Relaxed structures from a DFT study of interstitial F in amorphous InGaZnO4 (cooled at 270 K/ps)

They can include metastable forms and reference structures, such as a clean host or a free molecule. Learned potentials proposed many of the starting structures, and made any amorphous part.

A periodic cell (FGa24In24O96Zn24, charge -1), relaxed in r2SCAN:
169
Lattice="12.8965 0 0 0 12.8965 0 0 0 12.8965" pbc="T T T"
In 8.73 0.42 0.106
O 0.662 0.577 0.106
O 12.268 7.145 0.106
In 6.359 8.153 0.065
In 0.004 2.58 0.234
O 0.673 4.679 0.182
Zn 10.417 7.726 0.206
In 0.441 8.91 0.167
O 6.218 2.45 0.369
Zn 5.479 4.403 0.423
Ga 3.153 7.45 0.536
In 3.434 11.071 0.541
O 6.854 5.861 0.682
O 10.516 9.582 0.803
Zn 8.638 10.047 0.799
O 5.221 10.145 0.851
Ga 0.221 11.935 0.895
In 11.796 5.339 1.162
O 8.969 2.066 1.348
O 9.812 6.075 1.318
O 4.774 7.543 1.318
O 4.388 0.042 1.531
Zn 3.375 1.923 1.488
In 6.325 11.746 1.643
O 4.093 3.978 1.672
In 2.135 4.735 1.703
O 7.404 8.884 1.696
O 1.773 11.305 1.663
O 8.536 11.807 1.672
O 1.515 2.617 1.811
O 11.658 3.323 1.776
O 1.896 6.837 1.767
In 7.107 2.371 2.219
O 11.898 11.733 2.206
O 12.858 9.101 2.387
Zn 6.517 5.938 2.548
Ga 10.278 2.522 2.558
Zn 4.895 9.068 2.616
Ga 11.137 9.964 2.607
O 6.838 0.484 3.025
O 12.037 6.089 3.153
Zn 0.611 7.383 3.15
Zn 1.416 10.222 3.19
Zn 10.07 6.723 3.272
O 6.653 3.927 3.424
O 3.113 9.276 3.405
O 10.496 0.905 3.462
Zn 7.959 8.481 3.452
O 10.013 8.678 3.496
O 5.385 11.126 3.543
O 3.493 1.977 3.587
O 8.084 6.5 3.58
O 5.007 5.967 3.728
In 4.709 0.229 3.823
O 2.17 4.487 3.823
In 8.741 12.439 3.75
In 1.309 2.321 3.893
In 4.503 3.919 3.858
O 9.526 3.403 3.995
Ga 11.846 12.59 4.001
O 0.756 0.18 4.075
O 10.632 11.148 4.178
O 5.985 8.585 4.404
O 8.011 10.491 4.377
Zn 11.827 4.846 4.64
O 12.325 2.958 4.711
In 8.193 4.832 4.882
O 1.325 7.696 5.041
Ga 6.276 10.354 4.972
Ga 3.006 8.714 5.096
O 0.878 10.467 5.139
O 5.489 1.676 5.228
Ga 5.566 6.92 5.18
O 10.211 5.786 5.315
O 3.39 12.565 5.437
O 8.532 0.819 5.462
In 10.308 2.006 5.478
In 9.679 9.802 5.517
Ga 1.573 12.205 5.498
In 2.349 5.571 5.574
O 3.829 7.171 5.814
O 11.572 0.303 5.901
Zn 3.698 2.026 5.96
O 3.962 4.095 5.984
O 11.453 8.671 6.019
Ga 7.067 1.734 6.142
O 1.649 2.232 6.062
O 6.876 6.115 6.148
Ga 0.354 8.94 6.115
O 0.282 5.061 6.226
O 7.753 3.44 6.46
Ga 10.491 7.147 6.513
O 8.909 8.095 6.546
Ga 0.041 3.186 6.575
O 3.294 9.655 6.639
O 6.072 11.122 6.575
Zn 4.166 11.408 6.879
O 11.048 3.243 6.992
O 9.298 11.137 7.075
O 1.358 12.457 7.294
In 11.035 12.076 7.52
Zn 6.805 4.676 7.636
Zn 3.87 8.013 7.643
O 2.481 5.6 7.69
Ga 7.628 7.359 7.667
Zn 7.525 11.846 7.655
O 6.724 0.915 7.753
O 5.86 8.004 7.815
O 0.632 8.265 7.842
Zn 1.886 1.336 7.94
Ga 3.758 4.196 7.934
O 3.774 2.177 8.006
In 0.489 6.177 8.046
O 11.23 6.511 8.1
In 10.134 4.632 8.283
O 8.383 5.697 8.289
O 0.539 2.798 8.447
O 12.328 10.742 8.54
O 5.256 4.963 8.633
O 4.191 12.417 8.62
Ga 5.203 1.09 8.734
Ga 1.07 11.521 8.855
O 10.662 0.443 9.112
O 7.801 8.456 9.269
In 12.155 8.807 9.389
O 3.797 7.82 9.534
Ga 5.869 8.528 9.617
O 2.325 10.433 9.616
O 7.861 11.965 9.553
O 0.935 0.258 9.752
O 10.605 3.35 9.768
O 3.061 4.106 9.817
Ga 1.266 3.847 9.883
In 12.064 1.752 9.959
O 0.366 5.405 9.962
Ga 3.939 11.239 10.001
Ga 9.184 0.125 10.168
O 5.427 10.23 10.235
O 5.513 1.677 10.448
In 4.424 5.958 10.463
Zn 2.418 8.64 10.569
O 10.537 9.207 10.595
Ga 8.804 8.555 10.741
O 0.58 8.198 10.871
Zn 4.12 3.002 10.975
O 0.876 2.561 11.116
O 5.877 7.413 11.112
Zn 6.96 11.189 11.066
O 8.588 1.623 11.152
Zn 6.939 2.898 11.379
O 5.397 4.373 11.431
In 2.013 0.696 11.472
Ga 9.913 3.137 11.468
O 3.557 12.112 11.602
Zn 0.777 6.219 11.698
O 9.756 12.095 11.707
O 8.421 4.121 11.88
O 9.011 7.153 11.906
O 7.808 9.63 11.932
Zn 10.921 10.644 11.921
O 11.216 1.909 11.975
O 2.852 6.377 11.95
F 10.957 4.663 12.168
Zn 5.199 0.839 12.431
O 3.456 1.874 12.388
O 12.78 10.775 12.374
O 6.74 12.509 12.549
O 2.547 9.109 12.713
Ga 8.547 5.637 12.864

A periodic cell (FGa24In24O96Zn24, charge -1), relaxed in HSE06:
169
Lattice="12.8965 0 0 0 12.8965 0 0 0 12.8965" pbc="T T T"
In 8.699 0.414 0.114
O 0.657 0.579 0.111
O 12.287 7.148 0.111
In 6.36 8.14 0.065
In 0.005 2.578 0.234
O 0.67 4.669 0.198
Zn 10.431 7.723 0.208
In 0.444 8.915 0.162
O 6.216 2.463 0.374
Zn 5.472 4.407 0.419
Ga 3.144 7.448 0.529
In 3.436 11.075 0.543
O 6.862 5.856 0.677
O 10.498 9.579 0.815
Zn 8.615 10.039 0.822
O 5.215 10.169 0.877
Ga 0.229 11.937 0.908
In 11.79 5.33 1.148
O 9.821 6.073 1.306
O 4.767 7.557 1.29
O 8.951 2.037 1.365
O 4.38 0.06 1.55
Zn 3.368 1.927 1.492
O 11.627 3.314 1.743
O 4.071 3.985 1.665
In 2.117 4.723 1.72
O 7.394 8.848 1.694
O 1.786 11.315 1.665
In 6.301 11.776 1.656
O 8.501 11.804 1.68
O 1.504 2.612 1.834
O 1.912 6.816 1.765
In 7.097 2.369 2.22
O 11.916 11.722 2.223
O 12.864 9.097 2.379
Zn 6.54 5.929 2.546
Ga 10.27 2.509 2.555
Zn 4.898 9.063 2.614
Ga 11.142 9.958 2.61
O 6.837 0.497 3.027
O 12.05 6.069 3.129
Zn 0.613 7.373 3.135
Zn 1.428 10.212 3.182
Zn 10.077 6.715 3.272
O 6.632 3.913 3.418
O 3.121 9.269 3.419
O 10.492 0.894 3.459
Zn 7.964 8.47 3.453
O 10.012 8.674 3.492
O 3.503 1.996 3.615
O 8.09 6.481 3.58
O 5.401 11.148 3.557
O 5.017 5.978 3.712
In 8.734 12.438 3.749
In 4.705 0.234 3.839
In 4.482 3.953 3.837
O 2.179 4.498 3.832
In 1.315 2.31 3.909
O 9.518 3.384 3.99
Ga 11.839 12.582 4.009
O 0.746 0.179 4.101
O 10.629 11.139 4.173
O 5.994 8.59 4.403
O 8.023 10.496 4.389
Zn 11.832 4.843 4.634
O 12.331 2.952 4.703
In 8.189 4.82 4.874
O 1.325 7.692 5.045
Ga 6.288 10.357 4.969
Ga 3 8.707 5.105
O 0.883 10.45 5.146
Ga 5.567 6.923 5.167
O 5.49 1.622 5.26
O 10.205 5.787 5.277
O 3.385 12.524 5.415
O 8.537 0.82 5.453
In 10.31 1.996 5.463
In 9.686 9.803 5.52
Ga 1.576 12.185 5.5
In 2.347 5.566 5.585
O 3.832 7.165 5.809
O 11.55 0.292 5.906
Zn 3.715 2.069 5.951
O 3.974 4.113 5.978
O 11.445 8.654 5.993
Ga 7.073 1.722 6.148
O 1.65 2.258 6.064
O 6.878 6.124 6.133
Ga 0.338 8.925 6.106
O 0.28 5.06 6.218
O 7.724 3.442 6.439
Ga 10.486 7.131 6.492
O 8.919 8.095 6.55
Ga 0.032 3.193 6.568
O 3.302 9.648 6.64
O 6.086 11.1 6.582
Zn 4.181 11.409 6.871
O 11.035 3.239 6.969
O 9.319 11.13 7.079
O 1.372 12.468 7.289
In 11.028 12.09 7.535
Zn 6.789 4.696 7.616
Zn 3.907 8.028 7.637
O 2.449 5.579 7.684
Ga 7.644 7.359 7.671
Zn 7.534 11.833 7.671
O 6.737 0.915 7.765
O 5.884 8.002 7.832
O 0.574 8.256 7.843
Zn 1.886 1.355 7.926
Ga 3.749 4.201 7.937
O 3.782 2.183 8
In 0.463 6.172 8.04
O 11.217 6.441 8.047
In 10.121 4.612 8.269
O 8.382 5.688 8.272
O 0.522 2.802 8.445
O 12.344 10.778 8.545
O 5.242 4.97 8.631
O 4.209 12.415 8.626
Ga 5.208 1.094 8.729
Ga 1.091 11.548 8.852
O 10.676 0.437 9.136
O 7.815 8.446 9.281
In 12.19 8.877 9.419
O 3.806 7.816 9.529
Ga 5.887 8.532 9.627
O 2.328 10.442 9.613
O 7.886 11.965 9.569
O 10.588 3.338 9.75
O 0.957 0.275 9.753
O 3.051 4.1 9.81
Ga 1.262 3.847 9.876
In 12.066 1.764 9.959
O 0.374 5.408 9.954
Ga 3.94 11.244 10.005
Ga 9.197 0.131 10.191
O 5.426 10.232 10.235
O 5.513 1.688 10.441
In 4.428 5.966 10.455
Zn 2.432 8.634 10.574
O 10.548 9.22 10.595
Ga 8.819 8.56 10.747
O 0.585 8.223 10.876
Zn 4.12 3.009 10.971
O 0.876 2.565 11.114
O 5.873 7.42 11.116
Zn 6.966 11.185 11.071
O 8.593 1.622 11.169
Zn 6.942 2.909 11.382
O 5.382 4.388 11.43
In 2.004 0.698 11.482
Ga 9.918 3.141 11.457
O 3.531 12.101 11.607
Zn 0.774 6.217 11.695
O 9.756 12.112 11.736
O 8.431 4.123 11.883
O 2.845 6.409 11.922
O 9.027 7.155 11.901
O 7.811 9.623 11.937
O 11.233 1.931 11.956
Zn 10.905 10.648 11.951
F 10.961 4.678 12.142
Zn 5.2 0.859 12.427
O 3.449 1.869 12.38
O 12.767 10.773 12.402
O 6.726 12.513 12.558
O 2.538 9.113 12.732
Ga 8.553 5.644 12.854
